Relaxed structures from a DFT study of Mo(N(CH3)2)2 adsorbed on Si-terminated hexagonal MoSi2(10-11)

They can include metastable forms and reference structures, such as a clean host or a free molecule. Learned potentials proposed many of the starting structures, and made any amorphous part.

A slab (C4H12Mo19N2Si42), relaxed in rev-vdW-DF2 with the first 27 atoms held:
79
Lattice="10.3614 0 0 -1.1248 10.3002 0 0 0 25" pbc="T T F"
Si 4.466 0.665 6
Si 9.451 2.389 6.018
Si 7.545 4.098 6
Si 2.169 5.822 6.018
Si 0.262 7.532 6
Si 5.248 9.255 6.018
Si 1.502 1.751 6.596
Si 4.58 5.184 6.596
Si 7.659 8.617 6.596
Si 7.383 1.099 7.139
Mo 5.476 2.832 7.148
Si 0.1 4.532 7.139
Mo 8.555 6.265 7.148
Si 3.179 7.965 7.139
Mo 1.273 9.699 7.148
Mo 9.818 0.487 7.717
Mo 2.536 3.92 7.717
Mo 5.614 7.354 7.717
Si 3.408 1.566 8.296
Mo 8.417 3.292 8.287
Si 6.487 4.999 8.296
Mo 1.134 6.726 8.287
Si -0.796 8.433 8.296
Mo 4.213 10.159 8.287
Si 0.491 2.657 8.839
Si 3.57 6.09 8.839
Si 6.649 9.524 8.839
Si 1.389 0.367 9.377
Si 6.371 2.107 9.429
Si 4.468 3.801 9.367
Si 9.431 5.534 9.412
Si 7.541 7.242 9.393
Si 2.176 8.968 9.417
Si 8.77 1.476 10.083
Si 1.48 4.9 10.071
Si 4.575 8.336 10.065
Mo 2.325 2.546 10.519
Mo 5.434 5.981 10.468
Si 0.118 7.659 10.511
Si 4.291 0.839 10.564
Si 7.355 4.247 10.583
Mo 8.489 9.407 10.551
Mo 9.776 3.626 11.109
Mo 6.698 0.174 11.164
Mo 2.533 7.029 11.19
Mo 5.257 3.07 11.607
Mo 8.355 6.477 11.637
Mo 1.102 9.872 11.589
Si 3.38 4.683 11.8
Si 6.449 8.116 11.819
Si 0.389 1.224 11.916
Si 0.416 5.771 12.243
Si 3.495 9.278 12.213
Si 7.619 2.491 12.36
Si 8.682 0.262 12.719
Si -0.693 8.4 12.679
Si 3.314 1.696 12.801
Si 6.301 5.159 12.796
Si 4.581 6.838 12.831
Si 1.317 3.396 12.892
Mo 9.524 2.457 13.834
N 8.863 0.439 14.548
H 6.779 0.873 14.672
H -0.606 10.146 14.85
C 7.577 0.431 15.285
H 7.138 3.753 15.315
N 9.235 3.563 15.442
C 8.787 10.104 15.367
H 6.17 9.693 15.533
H 8.537 9.048 15.579
H 0.932 3.498 15.936
C 7.971 4.054 15.964
H 7.979 5.16 16.018
H 7.682 1.011 16.217
H 9.991 0.344 16.327
C -0.013 3.911 16.317
H 0.1 5.011 16.379
H 7.788 3.67 16.988
H -0.179 3.53 17.344

A slab (C4H12Mo19N2Si42), relaxed in rev-vdW-DF2 with the first 27 atoms held:
79
Lattice="10.3614 0 0 -1.1248 10.3002 0 0 0 25" pbc="T T F"
Si 4.466 0.665 6
Si 9.451 2.389 6.018
Si 7.545 4.098 6
Si 2.169 5.822 6.018
Si 0.262 7.532 6
Si 5.248 9.255 6.018
Si 1.502 1.751 6.596
Si 4.58 5.184 6.596
Si 7.659 8.617 6.596
Si 7.383 1.099 7.139
Mo 5.476 2.832 7.148
Si 0.1 4.532 7.139
Mo 8.555 6.265 7.148
Si 3.179 7.965 7.139
Mo 1.273 9.699 7.148
Mo 9.818 0.487 7.717
Mo 2.536 3.92 7.717
Mo 5.614 7.354 7.717
Si 3.408 1.566 8.296
Mo 8.417 3.292 8.287
Si 6.487 4.999 8.296
Mo 1.134 6.726 8.287
Si -0.796 8.433 8.296
Mo 4.213 10.159 8.287
Si 0.491 2.657 8.839
Si 3.57 6.09 8.839
Si 6.649 9.524 8.839
Si 1.386 0.382 9.335
Si 6.362 2.097 9.429
Si 4.468 3.805 9.37
Si 9.443 5.531 9.43
Si 7.544 7.24 9.372
Si 2.156 8.967 9.416
Si 8.771 1.484 10.086
Si 1.485 4.913 10.087
Si 4.553 8.356 10.105
Mo 2.34 2.55 10.47
Mo 5.402 5.994 10.498
Mo 8.54 9.427 10.488
Si 4.274 0.822 10.591
Si 7.343 4.273 10.573
Si 0.045 7.656 10.612
Mo 6.731 0.19 11.201
Mo 9.777 3.639 11.193
Mo 2.487 7.08 11.201
Mo 5.249 3.041 11.608
Mo 8.32 6.482 11.591
Mo 1.05 9.927 11.602
Si 0.304 1.292 11.82
Si 3.371 4.701 11.836
Si 6.439 8.121 11.844
Si 7.651 2.449 12.231
Si 3.517 9.294 12.299
Si 0.357 5.787 12.441
Si 8.807 0.055 12.845
Si 3.204 1.735 12.826
Si 1.491 3.417 12.779
Si 6.305 5.136 12.822
Si 9.308 8.545 12.826
Si 4.555 6.866 12.868
Mo 1.498 8.221 13.506
N 0.65 6.277 14.259
H 2.68 5.643 14.492
H 8.92 6.606 14.558
C 1.741 5.673 15.059
C -0.57 6.218 15.1
N 2.001 9.036 15.2
H 4.04 8.508 15.288
H 1.482 4.642 15.361
H 9.582 5.169 15.377
H 0.007 9.709 15.434
H 3.692 10.235 15.605
C 3.329 9.199 15.763
H 2.384 0.603 15.868
C 0.995 9.828 15.901
H 1.891 6.281 15.967
H -0.414 6.806 16.019
H 3.317 9.001 16.851
H 0.927 9.516 16.96

A slab (C4H12Mo19N2Si42), relaxed in rev-vdW-DF2 with the first 27 atoms held:
79
Lattice="10.3614 0 0 -1.1248 10.3002 0 0 0 25" pbc="T T F"
Si 4.466 0.665 6
Si 9.451 2.389 6.018
Si 7.545 4.098 6
Si 2.169 5.822 6.018
Si 0.262 7.532 6
Si 5.248 9.255 6.018
Si 1.502 1.751 6.596
Si 4.58 5.184 6.596
Si 7.659 8.617 6.596
Si 7.383 1.099 7.139
Mo 5.476 2.832 7.148
Si 0.1 4.532 7.139
Mo 8.555 6.265 7.148
Si 3.179 7.965 7.139
Mo 1.273 9.699 7.148
Mo 9.818 0.487 7.717
Mo 2.536 3.92 7.717
Mo 5.614 7.354 7.717
Si 3.408 1.566 8.296
Mo 8.417 3.292 8.287
Si 6.487 4.999 8.296
Mo 1.134 6.726 8.287
Si -0.796 8.433 8.296
Mo 4.213 10.159 8.287
Si 0.491 2.657 8.839
Si 3.57 6.09 8.839
Si 6.649 9.524 8.839
Si 1.383 0.375 9.393
Si 6.38 2.101 9.417
Si 4.467 3.8 9.377
Si 9.45 5.54 9.429
Si 7.547 7.235 9.368
Si 2.148 8.967 9.412
Si 8.779 1.469 10.065
Si 1.487 4.91 10.083
Si 4.559 8.334 10.071
Si 4.322 0.792 10.51
Mo 5.403 5.979 10.519
Mo 8.512 9.415 10.468
Mo 2.331 2.539 10.55
Si 7.37 4.272 10.564
Si 0.072 7.68 10.584
Mo 2.494 7.058 11.112
Mo 6.736 0.162 11.19
Mo 9.777 3.607 11.164
Mo 5.305 3.005 11.589
Mo 8.336 6.503 11.608
Mo 1.073 9.91 11.637
Si 0.291 1.249 11.818
Si 6.457 8.116 11.802
Si 3.468 4.657 11.917
Si 7.699 2.411 12.212
Si 3.496 9.206 12.242
Si 0.337 5.924 12.362
Si 3.511 1.533 12.678
Si 1.399 3.692 12.716
Si 6.392 5.129 12.801
Si 9.379 8.593 12.797
Si 7.658 10.271 12.831
Si 4.399 6.831 12.891
Mo 2.244 5.886 13.835
N 1.576 3.868 14.546
H 9.854 4.303 14.664
H 3.59 3.27 14.85
C 0.288 3.863 15.28
H -0.117 7.244 15.32
C 2.621 3.228 15.365
H 0.005 2.824 15.527
N 1.972 6.985 15.45
H 2.368 2.173 15.573
H 4.026 6.849 15.946
C 0.723 7.506 15.976
H 0.765 8.61 16.05
H 0.392 4.443 16.211
H 2.699 3.766 16.327
C 3.094 7.288 16.332
H 3.242 8.383 16.406
H 0.523 7.111 16.993
H 2.914 6.901 17.354

A slab (C4H12Mo19N2Si42), relaxed in rev-vdW-DF2 with the first 27 atoms held:
79
Lattice="10.3614 0 0 -1.1248 10.3002 0 0 0 25" pbc="T T F"
Si 4.466 0.665 6
Si 9.451 2.389 6.018
Si 7.545 4.098 6
Si 2.169 5.822 6.018
Si 0.262 7.532 6
Si 5.248 9.255 6.018
Si 1.502 1.751 6.596
Si 4.58 5.184 6.596
Si 7.659 8.617 6.596
Si 7.383 1.099 7.139
Mo 5.476 2.832 7.148
Si 0.1 4.532 7.139
Mo 8.555 6.265 7.148
Si 3.179 7.965 7.139
Mo 1.273 9.699 7.148
Mo 9.818 0.487 7.717
Mo 2.536 3.92 7.717
Mo 5.614 7.354 7.717
Si 3.408 1.566 8.296
Mo 8.417 3.292 8.287
Si 6.487 4.999 8.296
Mo 1.134 6.726 8.287
Si -0.796 8.433 8.296
Mo 4.213 10.159 8.287
Si 0.491 2.657 8.839
Si 3.57 6.09 8.839
Si 6.649 9.524 8.839
Si 4.465 3.815 9.334
Si 1.386 0.374 9.372
Si 6.36 2.1 9.416
Si 9.441 5.53 9.429
Si 7.547 7.238 9.37
Si 2.16 8.965 9.43
Si 8.757 1.489 10.106
Si 1.489 4.917 10.086
Si 4.564 8.346 10.087
Mo 2.382 2.56 10.488
Mo 5.419 5.984 10.47
Mo 8.481 9.427 10.498
Si 4.249 0.789 10.611
Si 7.353 4.255 10.591
Si 0.06 7.707 10.573
Mo 6.691 0.213 11.201
Mo 9.81 3.623 11.201
Mo 2.495 7.072 11.193
Mo 5.254 3.061 11.602
Mo 8.328 6.474 11.609
Mo 1.037 9.916 11.591
Si 0.282 1.255 11.844
Si 3.383 4.726 11.82
Si 6.45 8.135 11.836
Si 0.368 5.883 12.231
Si 7.72 2.427 12.3
Si 3.437 9.221 12.441
Si 3.149 1.678 12.826
Si 1.524 3.489 12.845
Si 6.283 5.169 12.826
Si 4.57 6.851 12.778
Si 9.384 8.57 12.822
Si 8.759 0 12.869
Mo 5.7 1.357 13.507
N 3.731 9.711 14.259
H 5.76 9.076 14.488
H 1.64 10.04 14.56
C 4.822 9.105 15.056
C 2.512 9.651 15.101
N 6.195 2.172 15.203
H 8.232 1.641 15.301
H 4.201 2.846 15.428
H 4.563 8.074 15.358
H 2.302 8.602 15.378
H 7.886 3.368 15.616
C 7.521 2.333 15.772
C 5.187 2.966 15.899
H 5.451 4.041 15.865
H 4.974 9.713 15.964
H 2.668 10.239 16.02
H 7.503 2.136 16.86
H 5.115 2.656 16.958
